Relaxed crystal structures

LaY2Ni2 (Cmmm), relaxed in r2SCAN:
{"group": "Cmmm", "cell": {"a": 4.503, "b": 14.223, "c": 3.679}, "sites": [["La", "2a", 0, 0, 0], ["Ni", "4i", 0, 0.1946, 0], ["Y", "4j", 0, 0.3412, 0.5]]}

LaY6Ni (P-3m1), relaxed in r2SCAN:
{"group": "P-3m1", "cell": {"a": 3.727, "c": 20.905}, "sites": [["La", "1a", 0, 0, 0], ["Y", "2d", "1/3", "2/3", 0.1411], ["Y", "2c", 0, 0, 0.2781], ["Y", "2d", "1/3", "2/3", 0.4216], ["Ni", "1b", 0, 0, 0.5]]}

LaTh2Ni2 (R-3m), relaxed in r2SCAN:
{"group": "R-3m", "cell": {"a": 4.025, "c": 28.647}, "sites": [["La", "3a", 0, 0, 0], ["Th", "6c", 0, 0, 0.438], ["Ni", "6c", 0, 0, 0.167]]}

LaTh2Ni2 (Cmmm), no spin, relaxed in r2SCAN:
{"group": "Cmmm", "cell": {"a": 3.974, "b": 17.011, "c": 3.697}, "sites": [["La", "2a", 0, 0, 0], ["Ni", "4i", 0, 0.2016, 0], ["Th", "4j", 0, 0.3432, 0.5]]}

LaTh2NiSi (Amm2), relaxed in r2SCAN:
{"group": "Amm2", "cell": {"a": 4.015, "b": 4.017, "c": 16.573}, "sites": [["La", "2a", 0, 0, 0], ["Ni", "2a", 0, 0, 0.2142], ["Si", "2a", 0, 0, 0.7933], ["Th", "2b", 0.5, 0, 0.3506], ["Th", "2b", 0.5, 0, 0.6553]]}

LaTh4Ni2 (Cmmm), no spin, relaxed in r2SCAN:
{"group": "Cmmm", "cell": {"a": 3.73, "b": 27.167, "c": 3.697}, "sites": [["La", "2a", 0, 0, 0], ["Th", "4j", 0, 0.405, 0.5], ["Th", "4i", 0, 0.1844, 0], ["Ni", "4j", 0, 0.2796, 0.5]]}

LaTh4Ni4 (Immm), relaxed in r2SCAN:
{"group": "Immm", "cell": {"a": 4.041, "b": 28.07, "c": 3.734}, "sites": [["La", "2a", 0, 0, 0], ["Th", "4g", 0, 0.4076, 0], ["Th", "4h", 0, 0.2017, 0.5], ["Ni", "4g", 0, 0.1219, 0], ["Ni", "4h", 0, 0.3154, 0.5]]}
